Relaxed structures from a DFT study of these cases:
- a Si dangling bond (backed by two N and one O) near the interface of Si2N2O on Si(001)
- a Si dangling bond (backed by two N and one O) with added OH near the interface of Si2N2O on Si(001)

They can include metastable forms and reference structures, such as a clean host or a free molecule. Learned potentials proposed many of the starting structures, and made any amorphous part.

A periodic cell (H8N50O26Si161), relaxed in r2SCAN:
245
Lattice="11.5491 0 0 0 11.5491 0 -0.0578 0.2343 28.0609" pbc="T T T"
N 11.323 0.23 0.174
O 7.35 7.524 0.154
N 3.499 3.331 0.364
Si 9.493 3.911 0.736
Si 6.533 11.49 0.674
Si 1.379 0.334 0.898
Si 5.097 3.702 0.929
Si 5.87 7.649 0.894
Si 1.363 7.768 0.92
Si 9.696 0.099 0.988
Si 10.478 7.815 1.009
Si 2.073 4.021 1.146
Si 1.893 9.81 2.047
Si 5.812 1.813 2.11
Si 9.618 5.873 2.087
Si 5.947 9.661 2.115
Si 5.578 5.713 2.194
Si 9.523 2.06 2.259
Si 9.751 9.68 2.264
Si 1.668 2.085 2.417
Si 1.918 5.978 2.373
Si 3.887 9.763 3.392
Si 3.804 1.916 3.489
Si 7.638 5.814 3.451
Si 7.62 1.988 3.597
Si 11.469 5.775 3.605
Si 7.778 9.62 3.578
Si 0.088 9.75 3.625
Si 11.357 2.04 3.749
Si 3.821 5.927 3.699
Si 3.821 0.049 4.895
Si 3.828 3.878 4.875
Si 7.666 3.936 4.901
Si 7.676 7.703 4.918
Si 11.528 7.765 4.923
Si 3.86 7.896 4.921
Si 7.692 11.581 4.918
Si 11.507 0.075 5.022
Si 11.47 3.945 5.054
Si 1.92 0.071 6.305
Si 5.751 0.059 6.263
Si 1.922 3.891 6.275
Si 5.738 3.933 6.254
Si 9.535 3.932 6.341
Si 9.598 7.746 6.302
Si 1.919 7.783 6.278
Si 5.763 7.799 6.305
Si 9.572 11.593 6.341
Si 5.756 2.006 7.615
Si 1.934 5.823 7.616
Si 5.729 5.837 7.641
Si 1.916 1.995 7.659
Si 9.574 1.992 7.671
Si 9.58 5.836 7.693
Si 1.894 9.695 7.661
Si 5.756 9.721 7.669
Si 9.57 9.672 7.69
Si 3.842 2.018 8.999
Si 7.651 2.001 9.019
Si 11.523 1.996 9.001
Si 0.005 5.794 8.985
Si 3.817 5.81 9.018
Si 7.643 5.827 9.031
Si 3.824 9.709 9.025
Si 11.524 9.685 9.024
Si 7.652 9.715 9.059
Si -0.001 7.715 10.323
Si 3.82 7.747 10.334
Si 3.831 0.12 10.371
Si 7.654 0.113 10.412
Si 11.525 0.088 10.367
Si -0.011 3.893 10.402
Si 3.812 3.898 10.422
Si 7.655 3.896 10.418
Si 7.637 7.757 10.362
Si 9.608 7.719 11.636
Si 9.609 0.098 11.731
Si 1.907 0.156 11.726
Si 1.912 7.748 11.695
Si 5.714 7.715 11.712
Si 5.722 0.119 11.778
Si 1.888 3.889 11.819
Si 5.729 3.872 11.797
Si 9.607 3.884 11.767
Si 9.619 9.644 12.947
Si 1.899 9.732 12.952
Si 5.689 9.666 12.988
Si 5.741 5.805 13.121
Si 1.917 5.862 13.117
Si 9.57 5.851 13.059
Si 9.651 1.972 13.182
Si 1.885 1.987 13.266
Si 5.716 2.001 13.262
Si 7.662 9.529 14.205
Si 3.765 9.689 14.337
Si -0.006 9.808 14.277
Si 11.487 5.98 14.389
Si 7.73 1.927 14.534
Si 3.844 5.789 14.513
Si 7.674 5.764 14.47
Si 3.784 1.977 14.714
Si 11.511 2.027 14.695
Si 7.652 11.352 15.595
Si 7.593 7.735 15.732
Si 3.766 7.795 15.716
Si -0.029 7.982 15.67
Si -0.003 4.179 15.849
Si 7.82 3.879 15.907
Si 3.789 11.43 15.911
Si 11.431 11.474 15.935
Si 3.805 3.994 16.095
Si 9.549 8.198 16.914
Si 5.838 10.676 16.894
Si 1.847 7.854 17.084
Si 5.64 8.161 17.054
Si 5.899 3.663 17.233
Si 9.362 11.09 17.162
Si 9.736 4.402 17.326
Si 1.792 4.634 17.328
Si 1.816 11.09 17.253
O 9.302 0.983 17.988
N 1.683 6.293 18.034
N 1.895 9.433 17.983
N 9.093 9.566 18.058
N 6.097 2.179 18.249
H 10.083 3.327 18.279
O 5.302 7.242 18.413
O 1.474 3.496 18.489
Si 9.762 6.56 18.473
N 1.916 0.646 18.596
N 6.311 4.68 18.638
Si 6.155 0.484 18.717
N 8.251 7.129 19.104
Si 1.716 2.192 19.41
Si 5.494 5.968 19.426
Si 8.86 1.423 19.471
Si 6.646 3.242 19.506
Si 8.286 8.827 19.485
N 4.852 11.21 19.602
Si 3.307 0.334 19.701
Si 1.112 6.542 19.688
N 11.015 7.027 19.652
Si 1.646 9.446 19.687
N 7.508 0.442 19.859
N 3.358 2.041 19.946
N 8.251 2.975 19.947
H 7.911 6.644 19.929
O 6.802 9.368 19.935
N 4.107 5.114 19.999
O 0.067 9.641 20.036
N 2.099 7.902 20.344
O 10.136 1.137 20.434
N 2.509 10.624 20.604
Si 4.112 3.389 20.654
Si 10.837 8.384 20.726
Si 5.504 10.015 20.749
O 5.691 3.046 20.818
N 1.34 5.3 20.791
O 6.216 6.528 20.821
N 0.816 2.467 20.937
N 9.217 8.768 20.95
Si 3.003 5.454 21.249
N 4.707 8.616 21.453
Si 7.502 0.324 21.579
Si 10.858 2.034 21.583
Si 8.463 3.233 21.647
O 10.066 3.469 21.767
Si 1.339 3.884 21.787
Si 3.063 8.125 21.812
N 3.057 3.857 21.878
N 6.031 11.14 21.983
O 7.611 4.514 22.053
Si 5.884 7.474 22.116
O -0.035 8.174 22.194
Si 2.418 10.772 22.279
N 8.718 10.967 22.337
N 8.051 1.759 22.466
N 3.067 6.572 22.517
Si 8.679 9.287 22.487
H 7.959 5.184 22.663
O 3.615 11.714 22.724
N 7.157 8.484 22.752
O 1.075 11.423 22.846
N 2.567 9.251 22.991
Si 5.137 0.327 23.215
N 10.752 1.411 23.215
H 6.019 2.579 23.312
Si 9.136 0.71 23.404
N 5.17 2.037 23.388
N 0.796 4.254 23.441
N 5.384 6.422 23.504
H 6.783 8.819 23.641
Si 11.095 8.077 23.758
Si 0.812 1.081 23.895
N 9.727 9.122 23.924
N 2.198 2.122 23.964
Si 3.773 5.978 24.003
O 7.957 6.162 23.968
N 10.524 6.504 23.972
Si 3.875 2.61 24.3
N 3.491 4.317 24.444
Si 11.309 5.096 24.431
Si 2.187 9.362 24.649
Si 1.886 3.674 24.673
Si 6.506 6.006 24.672
N 5.403 11.357 24.814
Si 9.23 5.974 24.916
N 0.873 8.219 24.859
N 8.515 11.569 24.904
N 9.858 4.366 25.043
H 1.778 10.699 24.957
H 5.195 10.415 25.12
O 6.562 4.494 25.245
Si 9.202 10.04 25.285
N 3.202 6.786 25.423
O 0.564 0.719 25.46
O 3.452 9.299 25.741
N 0.662 5.533 25.884
Si 1.505 6.984 25.887
O 6.424 7.127 25.851
N 4.122 2.077 25.97
Si 5.414 0.976 26.067
N 6.859 1.96 26.145
O 8.077 9.199 26.123
N 9.788 1.739 26.327
N 1.628 3.241 26.341
O 8.92 6.7 26.33
O 10.412 10.493 26.284
Si 8.25 0.982 26.369
Si 10.974 0.48 26.549
Si 9.755 3.429 26.465
Si 6.873 3.624 26.609
Si 7.698 7.731 26.661
Si 3.543 7.951 26.663
Si 2.938 2.432 27.148
Si 0.793 4.419 27.266
N 8.364 3.879 27.384
N 1.981 7.677 27.402
O 5.443 11.659 27.458
O 5.774 4.236 27.584
N 10.785 3.979 27.71
H 10.025 8.218 27.66
O 2.403 1.012 27.793
O 4.7 8.039 27.754
N 8.136 0.288 28.006

A periodic cell (H8N50O26Si161), relaxed in r2SCAN:
245
Lattice="11.5491 0 0 0 11.5491 0 -0.0578 0.2343 28.0609" pbc="T T T"
O 7.361 7.527 0.146
N 11.327 0.229 0.162
N 3.503 3.328 0.353
Si 9.498 3.908 0.721
Si 6.539 11.488 0.662
Si 1.382 0.331 0.887
Si 5.104 3.7 0.909
Si 5.883 7.647 0.887
Si 1.368 7.766 0.911
Si 9.701 0.097 0.978
Si 10.483 7.812 0.999
Si 2.078 4.019 1.135
Si 1.898 9.808 2.038
Si 5.818 1.813 2.096
Si 9.625 5.87 2.075
Si 5.956 9.66 2.106
Si 9.53 2.058 2.248
Si 5.588 5.709 2.181
Si 9.757 9.678 2.253
Si 1.674 2.083 2.407
Si 1.925 5.976 2.362
Si 7.646 5.811 3.441
Si 3.894 9.762 3.381
Si 3.811 1.915 3.477
Si 7.626 1.986 3.585
Si 11.476 5.772 3.594
Si 7.785 9.62 3.569
Si 0.094 9.748 3.616
Si 11.363 2.038 3.739
Si 3.829 5.924 3.686
Si 3.828 0.048 4.884
Si 3.835 3.876 4.864
Si 7.673 3.934 4.891
Si 7.683 7.701 4.907
Si 11.535 7.763 4.912
Si 3.867 7.893 4.909
Si 7.699 11.581 4.909
Si 11.514 0.074 5.012
Si 11.477 3.943 5.044
Si 5.745 3.932 6.243
Si 1.927 0.07 6.294
Si 5.758 0.058 6.252
Si 1.929 3.889 6.265
Si 9.542 3.93 6.332
Si 9.604 7.744 6.292
Si 1.926 7.781 6.267
Si 5.769 7.798 6.294
Si 9.579 11.592 6.332
Si 1.923 1.994 7.649
Si 5.763 2.005 7.605
Si 1.941 5.821 7.605
Si 5.736 5.836 7.63
Si 9.582 1.991 7.663
Si 9.587 5.834 7.684
Si 1.901 9.694 7.651
Si 5.763 9.719 7.658
Si 9.577 9.67 7.679
Si -0.018 1.994 8.993
Si 3.849 2.017 8.99
Si 7.657 2 9.01
Si 0.012 5.793 8.975
Si 3.824 5.81 9.008
Si 7.65 5.826 9.021
Si -0.018 9.684 9.014
Si 3.831 9.708 9.015
Si 7.658 9.714 9.049
Si 0.007 7.714 10.314
Si 3.827 7.746 10.325
Si -0.016 0.086 10.359
Si 3.839 0.119 10.361
Si 7.661 0.111 10.403
Si -0.004 3.892 10.393
Si 3.82 3.897 10.412
Si 7.662 3.895 10.408
Si 7.644 7.756 10.352
Si 9.614 7.718 11.626
Si 1.916 0.154 11.718
Si 1.919 7.748 11.686
Si 5.721 7.714 11.704
Si 9.615 11.645 11.722
Si 5.729 0.117 11.769
Si 1.896 3.889 11.81
Si 5.735 3.872 11.788
Si 9.613 3.884 11.757
Si 9.626 9.643 12.938
Si 1.91 9.729 12.946
Si 9.576 5.851 13.049
Si 5.696 9.664 12.982
Si 5.748 5.805 13.113
Si 1.924 5.862 13.109
Si 9.657 1.972 13.172
Si 1.892 1.986 13.256
Si 5.722 2 13.252
Si 7.67 9.529 14.199
Si 3.775 9.682 14.336
Si 0.002 9.81 14.267
Si 11.494 5.98 14.38
Si 7.735 1.928 14.524
Si 3.852 5.788 14.506
Si 7.681 5.767 14.463
Si 3.79 1.973 14.705
Si 11.518 2.028 14.683
Si 7.659 11.354 15.586
Si 7.603 7.736 15.729
Si 3.78 7.788 15.72
Si -0.017 7.984 15.658
Si 0.001 4.178 15.839
Si 7.826 3.881 15.897
Si 3.795 11.427 15.905
Si 11.438 11.478 15.925
Si 3.807 3.991 16.084
Si 9.563 8.209 16.901
Si 5.845 10.671 16.884
Si 1.854 7.852 17.077
Si 5.655 8.159 17.062
Si 5.901 3.66 17.215
Si 1.819 11.088 17.246
Si 9.369 11.104 17.153
Si 9.741 4.407 17.316
Si 1.794 4.63 17.32
O 9.299 0.997 17.982
N 1.688 6.289 18.025
N 1.9 9.43 17.974
N 9.107 9.578 18.046
N 6.095 2.17 18.228
H 10.082 3.338 18.279
O 5.329 7.252 18.442
O 1.475 3.493 18.481
Si 9.775 6.569 18.456
N 1.912 0.641 18.591
N 6.309 4.671 18.631
Si 6.158 0.476 18.706
N 8.261 7.144 19.08
Si 1.707 2.188 19.405
Si 5.502 5.957 19.423
Si 8.857 1.438 19.467
Si 6.635 3.222 19.489
Si 8.303 8.84 19.471
N 11.021 7.028 19.643
N 4.854 11.204 19.59
Si 3.307 0.33 19.693
Si 1.117 6.541 19.68
Si 1.651 9.442 19.679
N 7.506 0.454 19.853
N 3.35 2.037 19.94
H 7.927 6.67 19.912
O 6.815 9.371 19.92
N 8.239 2.99 19.951
N 4.113 5.122 20.006
O 0.073 9.64 20.024
N 2.105 7.899 20.335
O 10.13 1.147 20.427
Si 4.101 3.384 20.648
N 2.516 10.617 20.596
Si 10.847 8.384 20.72
Si 5.512 10.007 20.736
O 5.678 3.039 20.798
N 1.341 5.301 20.784
N 0.802 2.475 20.929
O 6.279 6.454 20.858
N 9.226 8.765 20.94
Si 3 5.454 21.251
N 4.724 8.581 21.416
Si 7.502 0.318 21.574
Si 10.843 2.047 21.58
Si 8.432 3.225 21.664
H 7.225 5.161 21.694
O 10.036 3.473 21.768
Si 1.333 3.885 21.782
Si 3.073 8.119 21.802
N 3.052 3.855 21.871
N 6.028 11.134 21.971
Si 5.897 7.472 22.127
O 7.545 4.42 22.228
O -0.021 8.181 22.186
Si 2.425 10.772 22.271
N 8.723 10.964 22.323
N 8.046 1.746 22.471
N 3.068 6.571 22.517
Si 8.69 9.285 22.479
N 7.154 8.508 22.733
O 3.616 11.729 22.7
O 1.078 11.414 22.837
N 2.602 9.252 22.982
Si 5.137 0.333 23.201
N 10.752 1.409 23.206
H 6.022 2.585 23.329
Si 9.139 0.701 23.399
N 5.169 2.042 23.374
N 0.792 4.251 23.432
N 5.39 6.423 23.499
H 6.786 8.845 23.624
Si 11.107 8.079 23.751
Si 0.813 1.077 23.884
N 9.738 9.126 23.913
N 2.196 2.121 23.954
Si 3.782 5.976 24.002
O 7.961 6.25 23.97
N 10.539 6.511 23.968
Si 3.873 2.607 24.291
N 3.491 4.315 24.435
Si 11.306 5.097 24.422
Si 2.211 9.362 24.642
Si 1.884 3.675 24.667
Si 6.535 6.005 24.654
N 0.89 8.226 24.847
N 5.402 11.359 24.798
Si 9.223 5.984 24.887
H 1.815 10.706 24.938
N 8.517 11.56 24.897
N 9.855 4.372 25.029
H 5.21 10.413 25.103
O 6.59 4.489 25.222
Si 9.201 10.029 25.28
O 0.565 0.703 25.446
N 3.212 6.784 25.419
O 3.469 9.295 25.738
N 0.677 5.527 25.869
Si 1.513 6.984 25.877
O 6.41 7.096 25.868
N 4.125 2.073 25.96
Si 5.418 0.974 26.056
N 6.862 1.956 26.132
O 8.072 9.179 26.1
N 9.792 1.739 26.311
N 1.629 3.233 26.333
O 8.934 6.687 26.33
O 10.406 10.488 26.283
Si 8.255 0.981 26.357
Si 9.756 3.433 26.448
Si 10.974 0.476 26.538
Si 6.88 3.625 26.589
Si 7.7 7.708 26.648
Si 3.553 7.946 26.66
Si 2.942 2.428 27.138
Si 0.797 4.416 27.255
N 8.367 3.872 27.376
N 1.986 7.675 27.393
O 5.45 11.653 27.444
O 5.773 4.232 27.56
H 10.032 8.216 27.649
N 10.788 3.978 27.696
O 2.409 1.007 27.784
O 4.7 8.04 27.761
N 8.141 0.287 27.996

A periodic cell (H8N50O26Si161), relaxed in HSE06:
245
Lattice="11.5491 0 0 0 11.5491 0 -0.0578 0.2343 28.0609" pbc="T T T"
O 7.341 7.527 0.138
N 11.329 0.223 0.166
N 3.508 3.319 0.37
Si 9.511 3.907 0.74
Si 6.546 11.501 0.672
Si 1.382 0.327 0.893
Si 5.1 3.691 0.944
Si 5.866 7.647 0.883
Si 1.363 7.757 0.916
Si 9.705 0.099 0.979
Si 10.479 7.808 1.024
Si 2.084 4.011 1.145
Si 1.891 9.802 2.044
Si 5.82 1.807 2.126
Si 9.625 5.865 2.098
Si 5.951 9.662 2.105
Si 5.58 5.713 2.195
Si 9.534 2.054 2.259
Si 9.755 9.682 2.263
Si 1.675 2.076 2.415
Si 1.923 5.971 2.37
Si 3.89 9.761 3.385
Si 3.808 1.909 3.491
Si 7.641 5.81 3.453
Si 7.632 1.986 3.602
Si 11.476 5.769 3.606
Si 7.779 9.618 3.573
Si 0.091 9.746 3.624
Si 11.365 2.035 3.75
Si 3.824 5.925 3.7
Si 3.824 0.042 4.895
Si 3.832 3.874 4.871
Si 7.671 3.934 4.903
Si 7.679 7.701 4.915
Si 11.532 7.761 4.92
Si 3.862 7.896 4.918
Si 7.697 11.576 4.917
Si 11.513 0.071 5.021
Si 11.477 3.941 5.055
Si 1.924 0.066 6.304
Si 5.755 0.055 6.26
Si 1.929 3.886 6.274
Si 5.741 3.929 6.252
Si 9.541 3.93 6.341
Si 9.601 7.743 6.298
Si 1.922 7.781 6.275
Si 5.765 7.797 6.302
Si 9.577 11.588 6.339
Si 5.758 2.002 7.612
Si 1.938 5.82 7.612
Si 5.732 5.834 7.637
Si 1.92 1.991 7.657
Si 9.578 1.988 7.668
Si 9.584 5.834 7.691
Si 1.896 9.691 7.66
Si 5.76 9.717 7.666
Si 9.574 9.668 7.687
Si 3.845 2.014 8.996
Si 7.654 1.997 9.016
Si 11.526 1.992 8.997
Si 0.009 5.79 8.981
Si 3.82 5.807 9.014
Si 7.646 5.824 9.028
Si 3.827 9.706 9.021
Si 11.527 9.681 9.022
Si 7.655 9.712 9.055
Si 0.003 7.711 10.319
Si 3.823 7.744 10.329
Si 3.834 0.116 10.367
Si 7.656 0.108 10.408
Si -0.009 3.889 10.398
Si 3.814 3.894 10.418
Si 7.658 3.892 10.414
Si 7.64 7.754 10.357
Si -0.021 11.633 10.363
Si 9.611 7.715 11.631
Si 1.909 0.153 11.721
Si 1.915 7.744 11.69
Si 5.716 7.714 11.706
Si 9.611 11.643 11.726
Si 5.724 0.117 11.773
Si 1.89 3.885 11.814
Si 5.73 3.869 11.792
Si 9.609 3.88 11.762
Si 9.623 9.64 12.941
Si 1.903 9.727 12.946
Si 5.691 9.664 12.984
Si 5.741 5.805 13.111
Si 9.572 5.847 13.054
Si 1.918 5.858 13.112
Si 9.653 1.968 13.177
Si 1.885 1.982 13.261
Si 5.716 1.998 13.256
Si 7.665 9.528 14.197
Si 3.766 9.683 14.332
Si -0.002 9.804 14.272
Si 11.489 5.978 14.384
Si 7.73 1.926 14.527
Si 3.846 5.785 14.506
Si 7.673 5.765 14.459
Si 3.784 1.97 14.708
Si 11.512 2.021 14.689
Si 7.652 11.349 15.588
Si 7.594 7.737 15.722
Si 3.764 7.79 15.712
Si -0.028 7.981 15.666
Si -0.004 4.176 15.842
Si 7.814 3.882 15.895
Si 3.79 11.421 15.905
Si 11.434 11.467 15.932
Si 3.806 3.988 16.083
Si 9.546 8.202 16.908
Si 5.839 10.666 16.888
Si 5.644 8.153 17.044
Si 1.846 7.847 17.083
Si 5.899 3.651 17.228
Si 9.362 11.087 17.154
Si 9.728 4.41 17.307
Si 1.793 4.627 17.321
Si 1.821 11.079 17.255
O 9.304 0.972 17.988
N 1.684 6.285 18.027
N 1.898 9.425 17.981
N 9.096 9.566 18.047
N 6.1 2.17 18.241
H 10.053 3.333 18.262
O 5.313 7.223 18.393
O 1.484 3.479 18.474
Si 9.765 6.565 18.463
N 1.928 0.634 18.598
N 6.309 4.665 18.631
Si 6.158 0.477 18.713
N 8.258 7.136 19.095
Si 1.725 2.185 19.407
Si 5.496 5.957 19.415
Si 8.86 1.415 19.468
Si 6.647 3.229 19.501
Si 8.294 8.831 19.475
N 11.02 7.021 19.642
N 4.859 11.205 19.597
Si 3.313 0.325 19.7
Si 1.116 6.535 19.682
Si 1.655 9.436 19.686
N 7.507 0.44 19.856
N 3.361 2.032 19.946
N 8.254 2.967 19.937
H 7.905 6.652 19.914
O 6.811 9.373 19.93
N 4.11 5.102 19.99
O 0.081 9.63 20.041
N 2.106 7.89 20.338
O 10.137 1.134 20.428
Si 4.115 3.385 20.645
N 2.526 10.61 20.605
Si 10.844 8.375 20.718
Si 5.515 10.016 20.747
O 5.69 3.038 20.809
N 1.348 5.293 20.784
O 6.212 6.522 20.808
N 0.819 2.464 20.928
N 9.227 8.773 20.937
Si 3.008 5.449 21.238
N 4.715 8.617 21.448
Si 7.506 0.321 21.574
Si 10.862 2.027 21.574
Si 8.472 3.222 21.634
O 10.072 3.459 21.755
Si 1.345 3.877 21.783
Si 3.073 8.123 21.8
N 3.063 3.855 21.871
O 7.626 4.504 22.037
N 6.035 11.141 21.982
Si 5.886 7.467 22.105
O -0.044 8.151 22.189
Si 2.428 10.762 22.281
N 8.717 10.962 22.335
N 8.062 1.752 22.456
N 3.087 6.569 22.502
Si 8.684 9.282 22.475
H 7.951 5.153 22.678
N 7.165 8.473 22.737
O 3.625 11.694 22.742
O 1.091 11.429 22.836
N 2.564 9.237 22.984
Si 5.146 0.323 23.221
N 10.761 1.402 23.202
H 6.013 2.579 23.295
Si 9.145 0.706 23.393
N 5.172 2.031 23.394
N 0.797 4.25 23.434
N 5.391 6.419 23.499
H 6.791 8.808 23.624
Si 11.092 8.067 23.752
Si 0.821 1.083 23.886
N 9.729 9.12 23.914
N 2.199 2.131 23.96
Si 3.78 5.976 23.992
O 7.962 6.139 23.963
N 10.524 6.497 23.984
Si 3.873 2.608 24.297
N 3.493 4.318 24.437
Si 11.312 5.088 24.428
Si 2.18 9.345 24.641
Si 1.889 3.683 24.675
Si 6.513 6.015 24.672
N 5.42 11.36 24.821
Si 9.23 5.964 24.92
N 0.87 8.203 24.851
H 1.752 10.679 24.938
N 8.532 11.576 24.9
N 9.867 4.364 25.051
H 5.184 10.429 25.135
O 6.565 4.517 25.276
Si 9.213 10.044 25.275
O 0.569 0.714 25.447
N 3.205 6.792 25.408
O 3.437 9.299 25.741
O 6.433 7.156 25.826
N 0.689 5.508 25.867
Si 1.51 6.973 25.875
N 4.128 2.08 25.966
Si 5.429 0.991 26.061
N 6.875 1.969 26.14
O 8.097 9.204 26.12
N 9.801 1.739 26.327
N 1.64 3.231 26.34
O 8.913 6.698 26.325
O 10.42 10.493 26.273
Si 8.263 0.986 26.366
Si 10.982 0.477 26.54
Si 9.768 3.427 26.471
Si 6.889 3.628 26.621
Si 7.703 7.741 26.651
Si 3.536 7.949 26.656
Si 2.947 2.426 27.149
Si 0.808 4.407 27.262
N 8.382 3.875 27.392
N 1.977 7.662 27.394
O 5.457 11.684 27.458
O 5.797 4.216 27.612
N 10.799 3.981 27.712
O 4.691 8.027 27.748
H 10.02 8.197 27.675
O 2.408 1.009 27.795
N 8.145 0.295 28.003
